Relaxed structures from a DFT study of an O vacancy near the interface of SiO2 on 4H-SiC(1-100)

They can include metastable forms and reference structures, such as a clean host or a free molecule. Learned potentials proposed many of the starting structures, and made any amorphous part.

A periodic cell (C80H4O68Si112), relaxed in HSE06:
264
Lattice="12.3112 0 0 0 10.0772 0 -0.1149 0.7693 25.09" pbc="T T T"
C 4.633 7.197 0.142
Si 7.635 5.171 0.192
Si 4.542 5.281 0.173
C 7.783 7.075 0.212
C 1.51 7.186 0.246
H 3.054 10.033 0.185
Si 1.494 5.296 0.324
Si 10.763 5.144 0.369
C 10.761 7.036 0.382
Si 3.041 2.787 1.129
C 9.163 4.541 1.137
C 6.087 4.58 1.058
Si 3.079 7.764 1.129
Si 6.183 7.773 1.059
Si -0.001 2.649 1.171
Si 6.112 2.696 1.152
Si 9.199 2.696 1.239
C 0.005 4.536 1.187
C 3.05 4.681 1.189
Si 9.232 7.757 1.212
Si 12.299 7.76 1.193
C 3.061 9.631 1.207
C 12.251 9.639 1.207
C 6.184 9.657 1.173
C 9.207 9.653 1.196
Si 4.608 0.204 2.031
C 1.545 2.087 2.038
C 4.564 2.103 2.01
Si 1.516 0.194 2.051
Si 7.68 0.191 2.102
Si 10.738 0.186 2.107
C 7.647 2.087 2.078
C 10.757 2.081 2.081
Si 6.121 5.219 2.879
Si 9.191 5.212 2.922
C 3.07 7.139 2.919
C 6.161 7.118 2.857
Si 12.296 5.201 2.956
Si 3.058 5.252 2.952
C -0.011 7.101 2.95
C 9.221 7.107 2.959
Si 1.526 2.707 3.82
Si 4.582 2.71 3.801
Si 7.663 2.707 3.835
Si 10.753 2.703 3.84
C 1.524 4.596 3.846
C 4.597 4.601 3.808
C 7.654 4.595 3.805
C 10.738 4.591 3.82
Si 1.527 7.747 3.827
Si 7.675 7.735 3.817
Si 10.761 7.731 3.843
Si 4.616 7.753 3.786
C 1.513 9.635 3.828
C 4.607 9.641 3.81
C 7.68 9.623 3.855
C 10.748 9.62 3.861
Si -0.019 0.184 4.726
Si 3.059 0.184 4.702
Si 6.135 0.187 4.712
Si 9.215 0.181 4.738
C -0.018 2.081 4.712
C 3.055 2.08 4.701
C 6.122 2.08 4.693
C 9.211 2.079 4.72
Si 1.513 5.225 5.618
Si 4.596 5.226 5.584
Si 7.666 5.225 5.587
Si 10.744 5.224 5.598
C 1.52 7.12 5.609
C 4.605 7.123 5.573
C 7.674 7.117 5.592
C 10.754 7.114 5.613
Si -0.029 2.705 6.483
Si 3.049 2.704 6.471
Si 6.13 2.703 6.459
Si 9.216 2.704 6.492
C 3.059 4.595 6.495
C 6.126 4.59 6.464
C 9.21 4.593 6.481
C 12.274 4.595 6.497
Si -0.024 7.74 6.503
Si 3.065 7.74 6.483
Si 6.139 7.744 6.474
Si 9.214 7.742 6.491
C -0.024 9.629 6.499
C 3.053 9.629 6.48
C 6.137 9.631 6.482
C 9.22 9.63 6.505
C 4.594 2.076 7.324
C 1.502 2.077 7.355
C 7.67 2.078 7.35
C 10.756 2.086 7.394
Si 1.512 10.26 7.375
Si 4.594 10.258 7.353
Si 7.677 10.262 7.37
Si 10.757 10.264 7.396
Si 6.125 5.222 8.231
C 6.147 7.114 8.242
Si 3.056 5.22 8.28
Si 9.212 5.226 8.26
Si 12.263 5.223 8.28
C -0.036 7.116 8.287
C 3.064 7.115 8.269
C 9.213 7.119 8.266
Si 1.489 2.694 9.123
Si 4.596 2.702 9.075
Si 7.667 2.705 9.117
C 1.49 4.585 9.146
C 7.659 4.592 9.091
Si 4.624 7.729 9.14
Si 7.677 7.745 9.148
C 4.598 9.613 9.118
C 7.684 9.631 9.141
Si 10.755 2.71 9.182
C 4.61 4.591 9.163
C 10.729 4.602 9.208
Si 1.515 7.74 9.151
Si 10.732 7.745 9.182
C 1.502 9.626 9.154
C 10.759 9.635 9.174
C 3.054 2.042 9.903
C 6.112 2.066 9.949
C 9.198 2.077 10.015
Si 3.062 10.223 10.004
Si 6.131 10.261 9.987
Si 9.219 10.271 10.043
C -0.013 2.094 10.103
Si -0.023 10.267 10.084
Si 7.648 5.231 10.836
Si 1.479 5.231 10.912
C 1.517 7.122 10.928
C 4.665 7.109 10.925
C 7.68 7.13 10.931
Si 4.647 5.216 10.973
Si 10.715 5.253 11.014
C 10.708 7.147 10.989
Si 3.034 2.694 11.599
Si 6.068 2.671 11.699
C 3.031 4.583 11.733
Si 9.209 2.681 11.786
C 6.206 4.544 11.841
C 9.117 4.56 11.777
Si 3.109 7.691 11.768
Si -0.033 7.757 11.804
Si 6.175 7.802 11.825
C 3.074 9.564 11.787
C 6.138 9.676 11.752
C 9.22 9.693 11.833
Si -0.014 2.746 11.918
C -0.049 4.643 11.922
Si 9.171 7.817 11.871
C -0.023 9.621 11.882
C 1.614 2.044 12.643
C 4.514 2.089 12.575
C 7.602 2.118 12.625
Si 4.591 10.277 12.639
C 10.735 2.083 12.707
Si 1.567 10.214 12.683
Si 7.647 10.329 12.663
Si 10.757 10.288 12.792
O 8.69 4.94 13.128
O 3.277 6.919 13.221
O 12.231 7.095 13.303
Si 2.981 5.33 13.436
Si 7.149 4.442 13.502
O 6.382 7.505 13.453
O 8.964 7.566 13.502
Si 0.074 5.501 13.61
H 10.667 2.476 13.73
O 2.12 2.52 13.923
O 7.312 2.832 13.861
H 4.63 9.828 14.045
Si 3.759 2.775 14.106
O 1.557 5.242 14.18
O 1.717 9.696 14.211
O 7.604 9.726 14.178
O 3.993 4.399 14.309
Si 7.65 8.1 14.331
O 10.8 9.832 14.37
O 6.614 5.116 14.831
O 11.384 5.092 14.808
O 4.191 2.083 15.473
Si 1.735 8.995 15.663
O 2.757 7.731 15.766
O 7.642 7.824 15.925
Si 11.156 9.416 15.901
O 0.207 8.528 15.959
O 11.027 3.082 16.432
Si 11.332 4.67 16.367
Si 6.088 5.165 16.354
O 5.063 6.42 16.435
O 9.919 8.7 16.629
O 2.261 10.104 16.732
O 11.497 0.613 16.812
Si 3.977 7.531 16.829
Si 4.184 2.843 16.902
O 5.463 3.798 16.945
O 2.933 3.847 17.086
O 0.438 4.918 17.145
O 10.116 5.412 17.105
O 4.603 9.037 17.064
O 7.414 5.262 17.217
Si 8.476 8.331 17.261
Si 11.682 2.033 17.473
O 0.918 2.416 17.731
Si 3.572 10.159 17.693
Si 1.52 3.915 17.843
O 4.169 1.575 17.911
Si 8.773 5.495 18.002
O 7.699 9.56 18.04
O 3.294 7.112 18.241
O 8.664 7.102 18.337
O 11.002 2.161 18.924
O 8.814 4.318 19.134
O 3.175 9.619 19.167
O 1.808 4.321 19.377
Si 3.372 8.055 19.559
Si 7.928 10.123 19.594
O 9.529 9.75 19.66
O 7.824 1.743 19.855
O 4.88 7.884 20.116
Si 8.5 3.231 20.331
O 11.719 8.194 20.361
Si 11.244 2.189 20.525
O 2.127 7.644 20.482
Si 10.661 9.382 20.754
Si 1.198 4.351 20.872
O 11.498 0.669 21.032
O 0.156 3.121 21.008
O 0.422 5.771 21.043
Si 6.199 8.181 21.02
O 9.865 2.804 21.094
Si 0.646 7.377 21.068
O 6.966 6.744 21.239
O 7.751 4.21 21.434
O 2.417 4.141 21.953
O 9.69 8.972 21.972
Si 7.794 5.677 22.161
O 9.249 6.423 22.369
O 5.538 8.45 22.484
O 0.652 7.912 22.579
Si 9.392 7.883 23.091
O 2.96 8.984 23.127
Si 2.741 4.51 23.497
Si 4.505 8.957 23.601
O 7.305 5.498 23.712
Si 1.43 8.802 23.655
O 0.781 10.309 23.701
O 4.092 5.419 23.757
O 4.97 10.524 23.766
O 7.659 0.902 23.88
O 10.506 0.869 23.914
O 1.461 5.424 23.918
O 8.024 8.241 23.931
H 10.702 5.499 24.048
O 10.667 8.109 24.067
Si 11.995 1.038 24.582
Si 6.187 1.129 24.576
Si 9.083 1.207 24.621
O 2.864 3.267 24.574
O -0.082 2.654 24.783
O 5.981 2.736 24.764
O 9.093 2.826 24.83

A periodic cell (C80H4O68Si112, charge -1, net moment 1 μB), relaxed in HSE06:
264
Lattice="12.3112 0 0 0 10.0772 0 -0.1149 0.7693 25.09" pbc="T T T"
Si 7.616 5.154 0.223
Si 4.517 5.279 0.209
C 7.727 7.065 0.239
C 4.577 7.183 0.213
H 3.026 10.013 0.188
Si 1.469 5.29 0.33
C 10.706 7.041 0.34
C 1.472 7.176 0.25
Si 10.725 5.148 0.351
Si 3.015 2.783 1.135
C 6.062 4.568 1.086
Si 3.036 7.757 1.149
Si 6.139 7.76 1.088
Si 12.283 2.648 1.17
Si 6.082 2.682 1.151
Si 9.176 2.698 1.249
C 9.147 4.542 1.166
C 12.281 4.536 1.181
C 3.02 4.672 1.21
Si 9.193 7.752 1.209
Si 12.255 7.756 1.169
C 3.029 9.627 1.216
C 6.154 9.646 1.182
C 12.222 9.636 1.209
C 9.18 9.65 1.2
Si 4.581 0.198 2.033
C 1.516 2.086 2.043
C 4.537 2.097 2.021
Si 1.486 0.192 2.05
Si 7.652 0.186 2.101
Si 10.712 0.183 2.106
C 7.622 2.082 2.082
C 10.735 2.078 2.089
Si 6.1 5.213 2.893
Si 9.175 5.212 2.934
C 3.038 7.137 2.94
C 6.137 7.112 2.885
C 12.269 7.101 2.94
Si 12.27 5.2 2.951
Si 3.034 5.25 2.964
C 9.2 7.107 2.964
Si 1.504 2.707 3.821
Si 4.561 2.709 3.805
Si 7.643 2.705 3.836
Si 10.735 2.703 3.844
C 4.575 4.599 3.822
C 7.638 4.593 3.818
C 10.722 4.59 3.832
Si 1.498 7.746 3.827
Si 7.656 7.734 3.822
Si 10.74 7.732 3.841
Si 4.592 7.75 3.796
C 1.49 9.635 3.831
C 4.586 9.639 3.816
C 1.498 4.596 3.852
C 7.661 9.623 3.859
C 10.729 9.621 3.864
Si 3.039 0.184 4.702
Si 6.116 0.187 4.712
Si 9.197 0.182 4.738
Si 12.273 0.185 4.726
C 3.034 2.08 4.707
C 6.103 2.08 4.698
C 9.193 2.079 4.724
C 12.275 2.082 4.718
Si 1.498 5.228 5.621
Si 4.583 5.229 5.591
Si 7.655 5.227 5.593
Si 10.734 5.227 5.603
C 1.503 7.122 5.613
C 4.592 7.125 5.583
C 7.665 7.119 5.6
C 10.744 7.117 5.616
Si 3.037 2.708 6.473
Si 6.119 2.707 6.46
Si 9.205 2.708 6.493
Si 12.272 2.709 6.486
C 3.046 4.598 6.5
C 6.116 4.594 6.471
C 9.201 4.597 6.488
C 12.264 4.598 6.504
Si 3.053 7.744 6.484
Si 6.13 7.747 6.475
Si 9.206 7.746 6.493
Si 12.277 7.745 6.505
C 3.042 9.633 6.481
C 6.127 9.635 6.483
C 9.21 9.634 6.507
C 12.278 9.633 6.5
C 4.583 2.081 7.328
C 1.493 2.083 7.36
C 7.659 2.084 7.353
C 10.747 2.091 7.397
Si 1.504 10.266 7.374
Si 4.585 10.263 7.353
Si 7.668 10.267 7.369
Si 10.75 10.27 7.395
Si 6.123 5.229 8.234
C 6.146 7.121 8.243
Si 3.054 5.227 8.283
Si 9.21 5.233 8.264
Si 12.262 5.23 8.283
C -0.035 7.123 8.288
C 3.063 7.121 8.27
C 9.214 7.126 8.268
Si 1.489 2.702 9.126
Si 4.594 2.71 9.078
Si 7.663 2.714 9.118
C 1.49 4.593 9.149
C 7.657 4.601 9.096
Si 4.625 7.737 9.139
Si 7.678 7.754 9.146
C 4.599 9.621 9.117
C 7.683 9.64 9.139
Si 10.754 2.718 9.183
C 4.61 4.599 9.166
C 10.729 4.61 9.211
Si 1.516 7.748 9.152
Si 10.735 7.754 9.181
C 1.506 9.634 9.151
C 10.763 9.643 9.172
C 3.055 2.053 9.91
C 6.11 2.078 9.954
C 9.198 2.087 10.011
Si 3.065 10.233 10.004
Si 6.132 10.271 9.986
Si 9.222 10.282 10.036
C -0.011 2.103 10.104
Si -0.013 10.275 10.081
Si 7.653 5.242 10.842
Si 1.489 5.241 10.914
C 1.526 7.132 10.926
C 4.676 7.121 10.921
C 7.689 7.142 10.925
Si 4.656 5.227 10.977
Si 10.724 5.264 11.016
C 10.721 7.158 10.983
Si 3.045 2.707 11.609
Si 6.074 2.687 11.708
C 3.042 4.594 11.732
C 6.148 9.687 11.748
Si 9.217 2.694 11.781
C 9.127 4.573 11.776
Si 3.121 7.705 11.762
Si -0.021 7.768 11.803
Si 6.187 7.814 11.824
C 3.087 9.577 11.783
C 9.235 9.706 11.819
Si -0.004 2.76 11.919
C 6.216 4.559 11.856
C -0.037 4.655 11.92
Si 9.185 7.83 11.855
C 0.003 9.633 11.874
C 4.523 2.101 12.588
C 7.613 2.131 12.62
Si 4.604 10.288 12.642
C 1.626 2.062 12.652
C 10.743 2.095 12.698
Si 1.591 10.232 12.693
Si 7.662 10.342 12.65
Si 10.782 10.3 12.771
O 8.708 4.944 13.129
O 3.296 6.931 13.208
O 12.241 7.104 13.299
Si 3.002 5.345 13.435
O 6.406 7.511 13.446
Si 7.171 4.453 13.527
O 8.989 7.574 13.477
Si 0.091 5.511 13.611
H 10.673 2.477 13.726
O 2.134 2.545 13.928
O 7.326 2.837 13.86
H 4.65 9.832 14.044
Si 3.774 2.793 14.129
O 1.578 5.263 14.173
O 7.628 9.736 14.158
O 1.795 9.75 14.224
O 4.017 4.418 14.304
Si 7.683 8.11 14.318
O 10.885 9.833 14.328
O 11.415 5.077 14.802
O 6.686 5.119 14.876
O 4.211 2.113 15.496
O 2.897 7.766 15.704
Si 1.855 9.017 15.669
O 7.715 7.844 15.897
O 0.323 8.548 15.937
Si 11.271 9.433 15.859
Si 11.385 4.724 16.388
Si 6.196 5.163 16.421
O 11.04 3.149 16.517
O 5.146 6.398 16.496
O 10.047 8.678 16.535
O 11.598 0.668 16.714
Si 4.054 7.526 16.839
O 2.38 10.079 16.781
Si 4.269 2.841 16.947
O 5.572 3.772 16.959
O 0.526 4.961 17.106
O 10.205 5.553 17.081
O 4.714 9.009 17.102
O 3.051 3.885 17.158
Si 8.575 8.462 17.184
O 7.524 5.276 17.283
Si 11.772 2.053 17.457
O 1.014 2.46 17.639
Si 1.594 3.959 17.833
O 7.907 9.807 17.779
Si 3.691 10.119 17.761
O 4.254 1.556 17.936
Si 8.887 5.667 18.025
O 3.247 7.112 18.174
O 8.717 7.266 18.293
O 11.184 2.089 18.94
O 3.305 9.547 19.221
O 9.057 4.642 19.26
O 1.799 4.361 19.38
Si 7.973 10.418 19.384
O 8.091 2.085 19.515
Si 3.197 7.95 19.57
O 9.565 9.887 19.581
O 1.744 7.712 20.2
Si 8.704 3.393 20.278
Si 11.353 2.133 20.546
O 4.398 7.441 20.472
O 11.446 8.094 20.478
Si 10.521 9.415 20.769
Si 1.215 4.335 20.887
O 0.311 3.007 21.038
O 10.038 2.891 21.066
O 0.352 5.704 21.095
Si 0.452 7.332 21.059
Si 5.915 7.848 21.067
O 11.492 10.691 21.099
O 6.605 6.344 21.339
O 7.889 4.123 21.495
O 2.455 4.179 21.956
O 9.502 9.092 21.983
Si 7.711 5.577 22.195
O 9.068 6.516 22.31
O 0.638 7.872 22.565
O 5.432 8.149 22.642
Si 9.238 7.949 23.057
O 2.917 8.982 23.163
Si 2.746 4.516 23.506
Si 1.388 8.778 23.644
Si 4.461 8.876 23.638
O 0.735 10.283 23.704
O 4.978 10.44 23.749
O 4.09 5.413 23.8
O 7.357 5.382 23.79
O 7.636 0.915 23.892
O 10.478 0.873 23.925
O 1.454 5.413 23.931
H 10.639 5.486 24.033
O 10.552 8.107 24.023
O 7.915 8.275 23.975
Si 11.968 1.033 24.58
Si 6.155 1.095 24.566
Si 9.055 1.213 24.623
O 2.847 3.265 24.583
O -0.1 2.649 24.788
O 5.926 2.702 24.774
O 9.078 2.831 24.844

A periodic cell (C80H4O68Si112, charge -1, net moment 1 μB), relaxed in HSE06:
264
Lattice="12.3112 0 0 0 10.0772 0 -0.1149 0.7693 25.09" pbc="T T T"
Si 7.626 5.148 0.23
Si 4.526 5.286 0.223
C 7.72 7.063 0.229
C 1.48 7.177 0.246
C 4.583 7.193 0.223
H 3.027 10.018 0.187
Si 10.725 5.154 0.329
Si 1.478 5.29 0.323
C 10.697 7.05 0.289
Si 3.025 2.787 1.126
C 6.069 4.571 1.09
Si 6.146 7.764 1.102
Si 12.251 7.759 1.145
Si 6.088 2.684 1.157
Si 12.287 2.653 1.165
C 9.157 4.546 1.164
C 12.281 4.543 1.166
C 3.026 4.677 1.21
Si 3.034 7.761 1.157
Si 9.195 7.754 1.192
C 3.034 9.631 1.215
C 6.161 9.649 1.185
C 12.227 9.638 1.205
C 9.182 9.653 1.199
Si 9.185 2.701 1.251
Si 1.488 0.196 2.049
Si 4.585 0.201 2.036
C 1.522 2.091 2.035
C 4.542 2.099 2.02
Si 7.66 0.189 2.106
Si 10.717 0.184 2.106
C 7.629 2.086 2.083
C 10.742 2.079 2.088
Si 6.106 5.214 2.9
Si 9.182 5.214 2.934
Si 12.271 5.202 2.943
C 3.041 7.138 2.94
C 6.139 7.113 2.889
C 12.266 7.103 2.92
Si 3.037 5.251 2.966
C 9.203 7.11 2.95
Si 1.508 2.708 3.818
Si 4.565 2.709 3.807
Si 7.649 2.706 3.84
Si 10.741 2.704 3.844
C 1.5 4.598 3.846
C 4.579 4.599 3.822
C 7.644 4.594 3.818
C 10.727 4.591 3.828
Si 1.496 7.747 3.821
Si 7.662 7.735 3.822
Si 10.742 7.732 3.834
Si 4.594 7.751 3.8
C 1.493 9.636 3.826
C 4.59 9.64 3.815
C 7.665 9.624 3.859
C 10.733 9.621 3.861
Si 3.042 0.184 4.702
Si 6.12 0.187 4.713
Si 9.202 0.182 4.739
Si 12.277 0.185 4.726
C 3.038 2.08 4.705
C 6.108 2.081 4.697
C 9.198 2.079 4.723
C 12.281 2.082 4.715
Si 1.501 5.226 5.62
Si 4.586 5.227 5.595
Si 7.66 5.226 5.597
Si 10.738 5.225 5.604
C 1.505 7.121 5.605
C 4.595 7.123 5.582
C 7.67 7.118 5.596
C 10.747 7.116 5.608
Si 3.04 2.705 6.475
Si 6.123 2.705 6.463
Si 9.209 2.706 6.496
Si 12.278 2.707 6.488
C 3.049 4.596 6.499
C 6.12 4.592 6.472
C 9.206 4.595 6.489
C 12.268 4.596 6.503
Si 3.055 7.741 6.484
Si 6.134 7.745 6.475
Si 9.211 7.743 6.493
Si 12.28 7.742 6.503
C -0.029 9.63 6.497
C 3.046 9.63 6.477
C 6.131 9.633 6.48
C 9.215 9.632 6.505
C 4.587 2.078 7.327
C 1.498 2.079 7.36
C 7.663 2.081 7.353
C 10.752 2.088 7.395
Si 1.51 10.261 7.374
Si 4.589 10.26 7.353
Si 7.672 10.264 7.368
Si 10.756 10.266 7.395
Si 6.127 5.225 8.239
C 6.149 7.116 8.24
Si 3.057 5.222 8.287
Si 9.214 5.228 8.269
Si 12.266 5.225 8.287
C -0.031 7.118 8.284
C 3.065 7.116 8.268
C 9.218 7.121 8.265
Si 1.494 2.696 9.131
Si 4.597 2.706 9.082
Si 7.667 2.71 9.123
C 7.66 4.596 9.102
Si 4.629 7.732 9.139
Si 7.68 7.748 9.145
C 1.514 9.628 9.146
C 4.603 9.616 9.113
C 7.686 9.635 9.132
Si 10.76 2.712 9.185
C 1.494 4.587 9.15
C 4.614 4.595 9.169
C 10.733 4.604 9.213
Si 1.52 7.741 9.153
Si 10.74 7.748 9.181
C 10.77 9.637 9.167
C 3.061 2.047 9.914
C 6.114 2.074 9.958
C 9.203 2.081 10.011
Si 3.07 10.227 10.006
Si 6.135 10.266 9.984
Si 9.226 10.276 10.027
C -0.007 2.094 10.103
Si -0.003 10.266 10.078
Si 1.491 5.23 10.922
Si 7.655 5.234 10.854
C 1.53 7.121 10.926
C 4.679 7.114 10.92
C 7.69 7.134 10.921
Si 4.659 5.22 10.986
Si 10.729 5.255 11.024
C 10.726 7.149 10.979
Si 3.051 2.7 11.617
Si 6.076 2.682 11.717
C 3.045 4.586 11.738
C 6.151 9.678 11.742
Si 9.224 2.685 11.786
C 9.13 4.565 11.785
Si 3.123 7.696 11.763
Si -0.017 7.753 11.81
Si 6.19 7.805 11.824
Si 9.188 7.822 11.846
C 3.094 9.569 11.781
C 9.237 9.696 11.799
Si -0.001 2.748 11.924
C -0.035 4.642 11.924
C 6.218 4.555 11.873
C 0.019 9.62 11.864
C 4.528 2.093 12.601
C 7.618 2.122 12.616
Si 4.611 10.28 12.644
Si 7.669 10.336 12.633
C 1.63 2.057 12.652
C 10.748 2.074 12.7
Si 1.601 10.229 12.698
Si 10.789 10.276 12.747
O 8.712 4.927 13.142
O 3.298 6.92 13.205
O 12.231 7.078 13.298
Si 2.998 5.335 13.445
O 6.408 7.5 13.448
O 8.985 7.561 13.463
Si 7.18 4.434 13.556
Si 0.08 5.485 13.632
H 10.682 2.445 13.732
O 2.135 2.548 13.923
O 7.332 2.813 13.863
H 4.664 9.815 14.042
Si 3.772 2.786 14.149
O 7.634 9.735 14.139
O 1.576 5.26 14.181
O 1.843 9.773 14.232
O 4.018 4.413 14.314
Si 7.69 8.112 14.304
O 10.883 9.718 14.259
O 11.401 5.013 14.799
O 6.725 5.064 14.938
O 4.198 2.111 15.522
O 2.963 7.785 15.682
Si 1.894 9.018 15.668
Si 11.329 9.386 15.794
O 7.734 7.881 15.889
O 0.382 8.496 15.889
Si 11.288 4.7 16.405
O 11.65 0.668 16.529
Si 6.191 5.14 16.472
O 5.182 6.409 16.494
O 10.151 8.562 16.488
O 10.768 3.196 16.611
Si 4.092 7.53 16.829
O 2.409 10.033 16.829
Si 4.187 2.828 16.986
O 5.467 3.803 17.018
O 10.137 5.663 17.004
O 0.415 4.931 17.147
Si 8.664 8.511 17.116
O 4.764 8.997 17.141
O 2.896 3.755 17.212
O 7.483 5.263 17.399
Si 11.351 1.941 17.529
O 0.716 2.387 17.464
O 8.209 9.994 17.594
Si 1.382 3.781 17.819
Si 3.723 10.094 17.793
O 4.262 1.532 17.971
Si 8.886 5.757 18.021
O 3.271 7.091 18.157
O 8.665 7.358 18.279
Si 9.234 1.015 18.405
O 11.455 2.243 19.187
O 8.419 2.216 19.335
O 9.181 4.816 19.311
O 3.377 9.488 19.267
O 1.621 4.147 19.398
Si 3.086 7.907 19.538
O 9.772 9.95 19.496
O 1.592 7.754 20.067
Si 8.869 3.5 20.247
O 4.122 7.254 20.59
O 11.378 8.097 20.597
Si 11.435 2.194 20.769
Si 10.516 9.474 20.81
Si 1.215 4.301 20.943
O 0.372 5.698 21.106
Si 0.411 7.321 21.062
O 10.101 3.008 21.186
Si 5.612 7.534 21.167
O 11.452 10.726 21.29
O 0.359 3.015 21.422
O 7.9 4.115 21.427
O 6.434 6.166 21.414
O 2.545 4.255 21.926
O 9.369 9.132 21.917
Si 7.689 5.515 22.201
O 8.951 6.565 22.228
O 0.705 7.854 22.554
O 5.394 8.16 22.638
Si 9.163 7.983 23.007
O 2.927 9.017 23.172
Si 2.781 4.538 23.493
Si 1.398 8.781 23.645
Si 4.449 8.901 23.677
O 0.737 10.278 23.709
O 5.011 10.44 23.74
O 7.39 5.337 23.8
O 4.12 5.444 23.803
O 7.647 0.921 23.892
O 10.482 0.867 23.936
O 1.477 5.414 23.925
H 10.625 5.481 24.012
O 10.493 8.103 23.962
O 7.854 8.277 23.956
Si 11.974 1.038 24.579
Si 6.173 1.103 24.576
Si 9.064 1.22 24.628
O 2.88 3.283 24.57
O -0.095 2.652 24.785
O 5.935 2.707 24.776
O 9.086 2.837 24.844
